Relaxed structures from a DFT study of Sb on N's site at the intrinsic stacking fault on (111) in GaN (F-43m)

They can include metastable forms and reference structures, such as a clean host or a free molecule. Learned potentials proposed many of the starting structures, and made any amorphous part.

A guest at one site (Ga96N95Sb), relaxed in r2SCAN:
192
Lattice="9.543 -5.5097 0 0 11.0193 0 0 0 20.7713" pbc="T T T"
Ga 6.363 0 0.008
Ga 3.182 5.509 0.008
N 7.947 -2.755 1.932
N 4.754 -2.745 1.935
N 0.001 0 1.927
N 3.185 0.005 1.932
N 7.956 2.749 1.932
N 1.597 2.755 1.932
N 4.791 2.765 1.935
N 0.001 5.488 1.935
N 6.359 5.514 1.932
N 1.588 8.259 1.932
N 6.363 0 1.955
N 3.182 5.509 1.955
Ga 6.343 -3.662 2.557
Ga 1.595 -0.921 2.56
Ga 4.766 -0.914 2.595
Ga 7.952 -0.926 2.595
Ga 0.001 1.84 2.56
Ga 3.201 1.847 2.557
Ga 6.37 1.839 2.595
Ga 1.592 4.584 2.595
Ga 4.778 4.596 2.595
Ga 7.95 4.589 2.56
Ga 0.001 7.324 2.557
Ga 3.174 7.348 2.595
N 6.323 -3.65 4.49
N 1.593 -0.92 4.5
N 4.761 -0.91 4.544
N 7.951 -0.933 4.544
N 0.001 1.839 4.5
N 6.376 1.841 4.544
N 3.222 1.859 4.49
N 1.593 4.577 4.544
N 4.783 4.6 4.544
N 7.951 4.59 4.5
N 0.001 7.3 4.49
N 3.168 7.351 4.544
Ga 7.91 -4.567 5.079
Ga 1.634 0.943 5.079
Ga 0.001 9.132 5.079
Ga 3.17 -1.83 5.192
Ga 6.349 -1.834 5.184
Ga 4.781 0.929 5.184
Ga 7.958 0.905 5.184
Ga 0.001 3.659 5.192
Ga 3.195 3.675 5.184
Ga 6.374 3.679 5.192
Ga 1.586 6.414 5.184
Ga 4.763 6.438 5.184
N 7.887 -4.554 6.999
N 1.657 0.956 6.999
N 0.001 9.107 6.999
N 3.163 -1.826 7.149
N 6.346 -1.836 7.132
N 4.781 0.932 7.132
N 7.961 0.903 7.132
N 0.001 3.651 7.149
N 3.198 3.674 7.132
N 6.382 3.684 7.149
N 1.584 6.413 7.132
N 4.763 6.442 7.132
Ga 0.001 0 7.333
Ga 7.936 -2.763 7.782
Ga 4.756 -2.746 7.795
Ga 3.184 0.019 7.782
Ga 6.363 0 7.776
Ga 1.609 2.747 7.782
Ga 7.969 2.743 7.782
Ga 4.789 2.764 7.795
Ga 0.001 5.49 7.795
Ga 3.182 5.509 7.776
Ga 6.361 5.528 7.782
Ga 1.576 8.253 7.782
N 4.742 -2.738 9.748
N 7.875 -2.657 9.742
Sb 0.001 0 9.702
N 3.305 0.018 9.742
N 6.363 0 9.72
N 7.907 2.638 9.742
N 4.802 2.772 9.748
N 1.669 2.852 9.742
N 0 5.475 9.748
N 3.181 5.509 9.72
N 6.239 5.528 9.742
N 1.637 8.148 9.742
Ga 3.153 -1.82 10.397
Ga 6.298 -1.783 10.398
Ga 7.939 0.835 10.398
Ga 4.851 0.947 10.398
Ga 0 3.639 10.397
Ga 3.247 3.727 10.398
Ga 6.391 3.689 10.397
Ga 1.605 6.344 10.398
Ga 4.692 6.457 10.398
Ga 7.625 -4.402 10.539
Ga 1.919 1.108 10.539
Ga 0 8.803 10.539
N 3.171 -1.831 12.354
N 6.348 -1.826 12.352
N 4.789 0.925 12.352
N 7.951 0.899 12.352
N 0 3.661 12.354
N 3.196 3.684 12.352
N 6.373 3.679 12.354
N 1.593 6.409 12.352
N 4.755 6.435 12.352
N 7.886 -4.553 12.451
N 1.658 0.956 12.451
N 0 9.105 12.451
Ga 0 0 12.949
Ga 4.765 -2.751 12.998
Ga 7.941 -2.72 13.039
Ga 3.218 -0.007 13.039
Ga 6.362 0 13.012
Ga 7.929 2.726 13.039
Ga 1.603 2.789 13.039
Ga 4.779 2.758 12.998
Ga 0 5.501 12.998
Ga 3.181 5.509 13.012
Ga 6.326 5.502 13.039
Ga 1.615 8.236 13.039
N 4.774 -2.757 14.948
N 0 0 14.919
N 4.77 2.753 14.948
N 0 5.512 14.948
N 7.951 -2.74 14.974
N 3.196 -0.007 14.974
N 6.362 0 14.956
N 7.94 2.745 14.974
N 1.593 2.77 14.974
N 3.181 5.509 14.956
N 6.348 5.503 14.974
N 1.604 8.255 14.974
Ga 6.362 -3.673 15.599
Ga 1.588 -0.917 15.586
Ga 4.78 -0.926 15.608
Ga 7.955 -0.908 15.608
Ga 0 1.832 15.586
Ga 3.182 1.836 15.599
Ga 6.352 1.833 15.608
Ga 1.589 4.602 15.608
Ga 4.764 4.584 15.608
Ga 7.956 4.593 15.586
Ga 0 7.345 15.599
Ga 3.192 7.342 15.608
N 6.36 -3.672 17.543
N 1.588 -0.917 17.532
N 4.775 -0.92 17.548
N 7.953 -0.915 17.548
N 0 1.833 17.532
N 3.184 1.837 17.543
N 6.36 1.834 17.548
N 1.591 4.594 17.548
N 4.769 4.589 17.548
N 7.955 4.592 17.532
N 0 7.343 17.543
N 3.184 7.344 17.548
Ga 7.953 -4.592 18.176
Ga 3.178 -1.835 18.178
Ga 6.363 -1.837 18.189
Ga 1.591 0.918 18.176
Ga 4.772 0.917 18.189
Ga 7.952 0.919 18.189
Ga 0 3.669 18.178
Ga 3.181 3.673 18.189
Ga 6.366 3.674 18.178
Ga 1.592 6.428 18.189
Ga 4.772 6.427 18.189
Ga 0.001 9.183 18.176
N 7.952 -4.591 20.119
N 3.176 -1.834 20.119
N 6.359 -1.835 20.131
N 1.592 0.918 20.119
N 4.775 0.92 20.131
N 7.953 0.914 20.131
N 0.001 3.666 20.119
N 3.185 3.674 20.131
N 6.368 3.676 20.119
N 1.591 6.424 20.131
N 4.769 6.43 20.131
N 0.001 9.181 20.119
Ga 4.763 -2.75 20.766
Ga 7.951 -2.755 20.762
Ga 0.001 0 20.756
Ga 3.183 0.001 20.762
Ga 1.593 2.755 20.762
Ga 4.781 2.76 20.765
Ga 7.954 2.753 20.762
Ga 0.001 5.499 20.766
Ga 6.361 5.511 20.762
Ga 1.59 8.262 20.762

A guest at one site (Ga96N95Sb), relaxed in r2SCAN:
192
Lattice="9.543 -5.5097 0 0 11.0193 0 0 0 20.7713" pbc="T T T"
Ga 4.773 -2.756 0.004
Ga 7.958 -2.758 0.016
Ga 0.001 0 0.009
Ga 3.181 0 0.009
Ga 6.364 -0.001 0.004
Ga 1.591 2.754 0.009
Ga 4.766 2.752 0.016
Ga 7.951 2.753 0.003
Ga 0 5.512 0.004
Ga 3.182 5.512 0.004
Ga 6.36 5.509 0.003
Ga 1.591 8.271 0.016
N 6.361 0.002 1.947
N 9.542 -0.002 1.947
N 7.955 2.754 1.947
N 3.183 5.508 1.947
N 6.363 5.512 1.947
N 4.769 8.264 1.947
N 7.953 -2.755 1.957
N 0 0 1.953
N 3.181 0 1.953
N 1.591 2.755 1.953
N 4.771 2.754 1.957
N 1.591 8.265 1.957
Ga 6.359 -3.671 2.591
Ga 1.591 -0.918 2.593
Ga 4.773 -0.919 2.591
Ga 7.949 -0.916 2.591
Ga 0.001 1.836 2.593
Ga 3.18 1.836 2.593
Ga 6.366 1.838 2.591
Ga 1.591 4.593 2.591
Ga 4.775 4.593 2.591
Ga 7.952 4.591 2.591
Ga 0 7.342 2.591
Ga 3.181 7.342 2.591
N 6.353 -3.667 4.532
N 9.541 -3.672 4.536
N 4.771 -0.918 4.536
N 7.943 -0.914 4.532
N 3.183 1.837 4.536
N 6.371 1.843 4.532
N 1.591 4.591 4.536
N 4.782 4.596 4.532
N 7.953 4.592 4.535
N 0.001 7.335 4.532
N 3.18 7.335 4.532
N 1.591 10.099 4.536
Ga 7.941 -4.585 5.164
Ga 6.359 -1.835 5.187
Ga 9.531 -1.83 5.164
Ga 1.591 0.918 5.173
Ga 4.784 0.925 5.164
Ga 7.953 0.918 5.186
Ga 3.193 3.68 5.164
Ga 6.365 3.675 5.187
Ga 1.591 6.425 5.187
Ga 4.772 6.428 5.186
Ga 0 9.169 5.164
Ga 3.181 9.169 5.164
N 6.363 -1.837 7.135
N 9.521 -1.82 7.101
N 1.591 0.918 7.128
N 4.798 0.93 7.101
N 7.953 0.918 7.132
N 9.54 3.645 7.101
N 3.204 3.69 7.101
N 6.361 3.672 7.135
N 1.591 6.429 7.135
N 4.772 6.428 7.131
N 7.927 6.439 7.101
N 3.185 9.155 7.101
Ga 3.229 -0.027 7.69
Ga 1.591 2.81 7.69
Ga 9.496 5.482 7.689
Ga 7.956 -2.756 7.783
Ga 6.369 -0.002 7.782
Ga 4.769 2.753 7.783
Ga 7.948 2.75 7.782
Ga -0.001 5.516 7.782
Ga 3.183 5.516 7.782
Ga 6.356 5.507 7.782
Ga 1.591 8.268 7.783
Ga 4.777 8.26 7.782
N 3.249 -0.039 9.607
N 1.591 2.833 9.607
N 9.476 5.471 9.607
N 4.785 -2.759 9.727
N 7.971 -2.765 9.74
N 6.373 -0.009 9.727
N 4.754 2.745 9.74
N 7.94 2.751 9.727
N 0.003 5.523 9.727
N 3.179 5.523 9.727
N 6.353 5.501 9.727
N 1.591 8.285 9.74
Ga 1.591 0.918 9.934
Ga 3.199 -1.829 10.378
Ga 6.376 -1.844 10.38
Ga 4.774 0.899 10.378
Ga 7.953 0.918 10.374
Ga 0.016 3.685 10.378
Ga 3.166 3.685 10.378
Ga 6.349 3.665 10.38
Ga 9.526 3.681 10.378
Ga 1.591 6.444 10.38
Ga 4.772 6.428 10.374
Ga 7.951 6.409 10.378
N 6.394 -1.855 12.332
N 9.501 -1.719 12.337
Sb 1.591 0.918 12.316
N 4.895 0.896 12.337
N 7.953 0.918 12.321
N 9.463 3.577 12.337
N 6.332 3.655 12.332
N 3.225 3.791 12.337
N 4.772 6.428 12.32
N 7.83 6.406 12.337
N 1.591 6.464 12.332
N 3.262 9.087 12.337
Ga 7.982 -2.772 12.976
Ga 6.441 -0.036 12.99
Ga 9.535 0.086 12.99
Ga 4.743 2.738 12.976
Ga 7.883 2.705 12.99
Ga 6.284 5.474 12.99
Ga 3.19 5.596 12.99
Ga 4.843 8.214 12.99
Ga 1.591 8.298 12.976
Ga 3.51 -0.189 13.145
Ga 1.591 3.134 13.145
Ga 9.216 5.32 13.145
N 4.8 -2.764 14.947
N 7.968 -2.763 14.931
N 6.385 -0.019 14.947
N 4.758 2.746 14.931
N 7.926 2.745 14.947
N 0.006 5.538 14.947
N 3.176 5.538 14.947
N 6.341 5.49 14.947
N 1.591 8.281 14.931
N 3.253 -0.041 15.061
N 1.591 2.837 15.061
N 9.472 5.468 15.061
Ga 1.591 -0.918 15.605
Ga 7.978 -0.926 15.589
Ga 0.001 1.837 15.605
Ga 3.182 1.837 15.605
Ga 6.344 1.818 15.589
Ga 9.538 1.862 15.589
Ga 4.747 4.584 15.589
Ga 6.382 7.328 15.589
Ga 3.188 7.371 15.589
Ga 4.836 -0.955 15.667
Ga 7.89 4.555 15.667
Ga 1.591 4.664 15.667
N 7.964 -0.923 17.538
N 6.353 1.829 17.538
N 9.542 1.848 17.538
N 4.761 4.587 17.538
N 6.372 7.339 17.538
N 3.183 7.358 17.538
N 1.591 -0.919 17.555
N 4.799 -0.934 17.593
N 0 1.837 17.555
N 3.182 1.837 17.555
N 1.591 4.622 17.593
N 7.926 4.576 17.593
Ga 6.387 -1.851 18.206
Ga 3.184 -1.833 18.198
Ga 1.591 0.918 18.194
Ga 4.77 0.914 18.198
Ga 7.953 0.918 18.177
Ga 0.005 3.673 18.198
Ga 3.177 3.673 18.198
Ga 6.338 3.659 18.205
Ga 9.541 3.677 18.198
Ga 4.772 6.428 18.177
Ga 7.955 6.424 18.198
Ga 1.591 6.456 18.206
N 7.953 -4.592 20.141
N 3.182 -1.836 20.141
N 6.372 -1.842 20.145
N 1.591 0.918 20.139
N 4.772 0.918 20.141
N 7.953 0.918 20.125
N 0.001 3.673 20.141
N 3.181 3.673 20.141
N 6.353 3.667 20.145
N 1.591 6.439 20.145
N 4.772 6.428 20.125
N 0 9.183 20.141

A guest at one site (Ga96N95Sb), relaxed in r2SCAN:
192
Lattice="9.543 -5.5097 0 0 11.0193 0 0 0 20.7713" pbc="T T T"
N 7.914 -2.732 1.895
N 3.184 -0.001 1.91
N 6.354 0.008 1.945
N 9.541 -0.011 1.945
N 1.591 2.758 1.91
N 4.811 2.778 1.895
N 7.964 2.759 1.945
N 3.184 5.499 1.945
N 6.371 5.518 1.945
N 9.541 5.509 1.91
N 1.591 8.22 1.895
N 4.761 8.268 1.945
Ga 9.499 -3.647 2.491
Ga 3.226 1.862 2.491
Ga 1.591 10.05 2.49
Ga 6.354 -3.665 2.587
Ga 4.766 -0.914 2.592
Ga 7.942 -0.915 2.587
Ga 6.371 1.845 2.587
Ga 1.591 4.584 2.592
Ga 4.783 4.595 2.587
Ga 7.96 4.595 2.592
Ga 0.004 7.335 2.587
Ga 3.178 7.335 2.587
N 9.475 -3.634 4.415
N 3.25 1.876 4.415
N 1.591 10.023 4.415
N 6.357 -3.666 4.536
N 4.768 -0.916 4.546
N 7.944 -0.917 4.536
N 6.368 1.844 4.536
N 1.591 4.587 4.546
N 4.781 4.593 4.536
N 7.957 4.594 4.546
N 0.004 7.338 4.536
N 3.178 7.338 4.536
Ga 1.591 0.919 4.737
Ga 7.948 -4.59 5.186
Ga 6.362 -1.836 5.197
Ga 9.54 -1.833 5.186
Ga 4.777 0.92 5.186
Ga 7.953 0.918 5.178
Ga 3.185 3.677 5.186
Ga 6.364 3.674 5.197
Ga 1.591 6.427 5.197
Ga 4.772 6.428 5.178
Ga -0.001 9.178 5.186
Ga 3.183 9.178 5.186
N 9.484 -1.726 7.147
Sb 1.59 0.919 7.101
N 4.897 0.914 7.147
N 7.953 0.918 7.124
N 9.477 3.567 7.147
N 3.24 3.784 7.147
N 4.772 6.428 7.124
N 7.827 6.424 7.147
N 3.247 9.077 7.147
N 6.382 -1.848 7.152
N 6.343 3.662 7.152
N 1.591 6.451 7.152
Ga 7.969 -2.764 7.813
Ga 6.439 -0.023 7.804
Ga 9.525 0.079 7.804
Ga 4.755 2.746 7.813
Ga 7.894 2.7 7.804
Ga 6.285 5.486 7.804
Ga 3.199 5.589 7.804
Ga 4.831 8.21 7.804
Ga 1.591 8.284 7.813
Ga 3.512 -0.19 7.929
Ga 1.591 3.137 7.93
Ga 9.213 5.319 7.93
N 7.959 -2.758 9.765
N 3.249 -0.039 9.847
N 6.378 -0.006 9.758
N 9.541 0.017 9.758
N 7.94 2.745 9.758
N 1.591 2.833 9.847
N 4.766 2.752 9.765
N 3.184 5.527 9.758
N 6.347 5.504 9.758
N 9.476 5.471 9.847
N 1.591 8.271 9.765
N 4.785 8.254 9.758
Ga 1.591 0.918 10.345
Ga 6.365 -1.838 10.409
Ga 9.519 -1.81 10.445
Ga 4.806 0.927 10.445
Ga 7.953 0.919 10.418
Ga 9.533 3.639 10.445
Ga 3.206 3.699 10.445
Ga 6.359 3.672 10.409
Ga 1.591 6.432 10.409
Ga 4.772 6.428 10.418
Ga 7.918 6.437 10.445
Ga 3.191 9.149 10.445
N 1.591 0.919 12.315
N 7.939 -4.583 12.379
N 6.358 -1.834 12.356
N 9.529 -1.829 12.379
N 4.785 0.927 12.379
N 7.953 0.919 12.36
N 3.195 3.681 12.379
N 6.366 3.675 12.356
N 1.591 6.424 12.356
N 4.772 6.428 12.36
N 0.001 9.167 12.379
N 3.18 9.167 12.379
Ga 4.775 -2.758 13.008
Ga 7.943 -2.749 13.015
Ga 0.004 0.002 12.978
Ga 3.177 0.002 12.978
Ga 6.367 -0.001 13.008
Ga 1.591 2.751 12.978
Ga 4.781 2.76 13.015
Ga 7.949 2.752 13.008
Ga -0.001 5.515 13.008
Ga 3.182 5.515 13.008
Ga 6.357 5.508 13.008
Ga 1.591 8.254 13.015
N 4.773 -2.756 14.949
N 0.003 0.002 14.928
N 3.178 0.002 14.928
N 6.364 0 14.949
N 1.591 2.752 14.928
N 7.952 2.754 14.949
N -0.001 5.512 14.949
N 3.182 5.512 14.949
N 6.36 5.51 14.949
N 7.949 -2.752 14.955
N 4.776 2.757 14.955
N 1.591 8.26 14.955
Ga 1.591 -0.916 15.577
Ga 4.767 -0.915 15.579
Ga 7.952 -0.916 15.593
Ga 0.002 1.836 15.577
Ga 3.18 1.836 15.577
Ga 6.364 1.836 15.593
Ga 9.542 1.836 15.593
Ga 1.591 4.586 15.579
Ga 4.772 4.593 15.593
Ga 7.957 4.594 15.579
Ga 3.183 7.345 15.593
Ga 6.361 7.346 15.593
N 6.359 -3.671 17.535
N 1.591 -0.918 17.522
N 4.766 -0.915 17.521
N 7.95 -0.916 17.535
N 0 1.837 17.522
N 3.182 1.837 17.522
N 6.366 1.838 17.535
N 1.591 4.585 17.521
N 4.775 4.594 17.535
N 7.958 4.595 17.521
N 0 7.342 17.535
N 3.182 7.342 17.535
Ga 7.953 -4.59 18.165
Ga 6.353 -1.831 18.168
Ga 9.542 -1.837 18.165
Ga 1.591 0.919 18.161
Ga 4.772 0.92 18.165
Ga 7.953 0.919 18.183
Ga 3.183 3.673 18.165
Ga 6.371 3.679 18.168
Ga 1.591 6.418 18.168
Ga 4.772 6.428 18.183
Ga 0.002 9.182 18.165
Ga 3.18 9.182 18.165
N 7.951 -4.587 20.108
N 6.345 -1.826 20.109
N 9.538 -1.836 20.108
N 1.591 0.919 20.104
N 4.774 0.923 20.108
N 7.953 0.919 20.129
N 3.187 3.673 20.108
N 6.38 3.683 20.109
N 1.591 6.408 20.109
N 4.772 6.428 20.129
N 0.003 9.179 20.108
N 3.179 9.179 20.108
Ga 7.935 -2.744 20.733
Ga 3.185 -0.002 20.738
Ga 1.591 2.759 20.738
Ga 4.79 2.766 20.733
Ga 9.54 5.508 20.738
Ga 1.591 8.244 20.733
Ga 6.357 0.005 20.768
Ga 9.542 -0.006 20.768
Ga 7.959 2.757 20.768
Ga 3.183 5.503 20.768
Ga 6.368 5.514 20.768
Ga 4.765 8.267 20.768

A guest at one site (Ga96N95Sb), relaxed in r2SCAN:
192
Lattice="9.543 -5.5097 0 0 11.0193 0 0 0 20.7713" pbc="T T T"
Ga 4.796 -2.769 0.031
Ga 7.958 -2.756 0.023
Ga 0.001 0 0.018
Ga 3.179 -0.004 0.023
Ga 6.363 0 0.004
Ga 4.749 2.741 0.031
Ga 1.586 2.754 0.023
Ga 7.951 2.759 0.023
Ga 0.001 5.537 0.031
Ga 3.182 5.509 0.004
Ga 6.366 5.506 0.023
Ga 1.593 8.269 0.023
N 4.782 -2.761 1.971
N 7.954 -2.756 1.967
N 0.001 0 1.964
N 3.181 -0.001 1.967
N 6.363 0 1.95
N 4.762 2.749 1.971
N 1.59 2.754 1.967
N 7.953 2.755 1.967
N 0.001 5.521 1.971
N 3.182 5.509 1.95
N 6.364 5.509 1.967
N 1.591 8.265 1.967
Ga 6.369 -3.677 2.614
Ga 1.59 -0.918 2.608
Ga 4.775 -0.919 2.6
Ga 7.953 -0.916 2.6
Ga 0.001 1.835 2.608
Ga 3.176 1.833 2.614
Ga 6.361 1.834 2.6
Ga 1.592 4.593 2.6
Ga 4.77 4.591 2.6
Ga 7.954 4.592 2.608
Ga 3.183 7.344 2.6
Ga 0.001 7.353 2.614
N 4.774 -0.917 4.543
N 7.951 -0.918 4.543
N 6.364 1.834 4.543
N 1.594 4.591 4.543
N 4.771 4.593 4.543
N 3.181 7.344 4.543
N 6.364 -3.674 4.556
N 1.591 -0.918 4.552
N 0.001 1.836 4.552
N 3.18 1.835 4.556
N 7.954 4.591 4.552
N 0.001 7.348 4.556
Ga 7.954 -4.592 5.196
Ga 3.185 -1.839 5.182
Ga 6.361 -1.835 5.189
Ga 1.591 0.917 5.196
Ga 4.775 0.919 5.189
Ga 7.953 0.915 5.189
Ga 0.001 3.677 5.182
Ga 3.184 3.675 5.189
Ga 6.36 3.671 5.182
Ga 1.592 6.425 5.189
Ga 4.77 6.428 5.189
Ga 0.001 9.183 5.196
N 7.951 -4.591 7.142
N 3.189 -1.841 7.123
N 6.358 -1.833 7.131
N 1.593 0.919 7.142
N 4.778 0.92 7.131
N 7.952 0.912 7.131
N 0.001 3.681 7.123
N 3.187 3.677 7.131
N 6.356 3.669 7.123
N 1.592 6.421 7.131
N 4.766 6.43 7.131
N 0.001 9.18 7.142
Ga 4.775 -2.756 7.784
Ga 7.953 -2.741 7.763
Ga 0.001 0 7.781
Ga 3.194 -0.007 7.763
Ga 6.363 0 7.786
Ga 7.941 2.747 7.763
Ga 1.592 2.769 7.763
Ga 4.77 2.753 7.784
Ga 0.001 5.512 7.784
Ga 3.182 5.509 7.786
Ga 6.35 5.502 7.763
Ga 1.604 8.257 7.763
N 4.776 -2.757 9.73
N 7.952 -2.727 9.699
N 0.001 0 9.738
N 3.207 -0.013 9.699
N 6.363 0 9.73
N 7.929 2.739 9.699
N 1.593 2.783 9.699
N 4.769 2.753 9.73
N 0.001 5.514 9.73
N 3.182 5.51 9.73
N 6.338 5.496 9.699
N 1.615 8.249 9.699
Ga 7.904 -4.563 10.29
Ga 1.641 0.947 10.29
Ga 0.001 9.125 10.29
Ga 3.185 -1.838 10.373
Ga 6.36 -1.832 10.378
Ga 4.777 0.918 10.378
Ga 7.951 0.914 10.378
Ga 0.001 3.676 10.373
Ga 3.184 3.677 10.378
Ga 6.36 3.671 10.373
Ga 1.594 6.424 10.378
Ga 4.767 6.428 10.378
N 7.882 -4.55 12.214
N 1.662 0.959 12.214
N 0.001 9.1 12.214
N 3.181 -1.836 12.325
N 6.359 -1.833 12.323
N 4.778 0.92 12.324
N 7.952 0.913 12.324
N 0.001 3.672 12.325
N 3.186 3.677 12.324
N 6.363 3.674 12.325
N 1.593 6.422 12.324
N 4.767 6.429 12.323
Ga 0.001 0 12.523
Ga 4.775 -2.757 12.973
Ga 7.953 -2.749 12.973
Ga 3.187 -0.002 12.973
Ga 6.363 0 12.968
Ga 1.592 2.761 12.973
Ga 4.769 2.753 12.974
Ga 7.948 2.751 12.973
Ga 0.001 5.513 12.974
Ga 3.182 5.51 12.968
Ga 6.357 5.507 12.973
Ga 1.596 8.261 12.973
N 4.796 -2.768 14.927
N 7.9 -2.641 14.934
Sb 0 0 14.902
N 3.307 -0.011 14.934
N 6.363 0 14.915
N 4.748 2.741 14.927
N 7.881 2.652 14.934
N 1.644 2.869 14.934
N 0.001 5.537 14.927
N 3.182 5.51 14.915
N 6.238 5.499 14.934
N 1.663 8.162 14.934
Ga 6.382 -3.684 15.583
Ga 4.849 -0.95 15.588
Ga 7.942 -0.836 15.588
Ga 3.163 1.826 15.583
Ga 6.297 1.785 15.588
Ga 4.695 4.56 15.588
Ga 1.603 4.674 15.588
Ga 3.247 7.295 15.588
Ga 0.001 7.368 15.583
Ga 1.919 -1.107 15.727
Ga 0.001 2.216 15.727
Ga 7.625 4.402 15.727
N 6.375 -3.68 17.534
N 4.793 -0.936 17.545
N 7.958 -0.891 17.545
N 3.17 1.83 17.534
N 6.336 1.827 17.545
N 1.586 4.619 17.545
N 4.751 4.573 17.545
N 3.208 7.337 17.545
N 0.001 7.36 17.534
N 1.662 -0.959 17.649
N 0.001 1.919 17.649
N 7.882 4.55 17.649
Ga 7.954 -4.592 18.197
Ga 6.387 -1.843 18.189
Ga 1.59 0.918 18.197
Ga 4.755 0.901 18.189
Ga 7.947 0.942 18.189
Ga 3.158 3.667 18.189
Ga 4.789 6.41 18.189
Ga 1.598 6.452 18.189
Ga 0.001 9.184 18.197
Ga 3.242 -1.872 18.261
Ga 6.302 3.638 18.261
Ga 0.001 3.743 18.261
N 7.953 -4.591 20.149
N 6.373 -1.841 20.137
N 1.591 0.918 20.149
N 4.763 0.911 20.137
N 7.951 0.929 20.137
N 3.171 3.669 20.137
N 1.593 6.439 20.137
N 4.781 6.42 20.137
N 0.001 9.182 20.149
N 3.207 -1.852 20.188
N 0.001 3.703 20.188
N 6.337 3.658 20.188
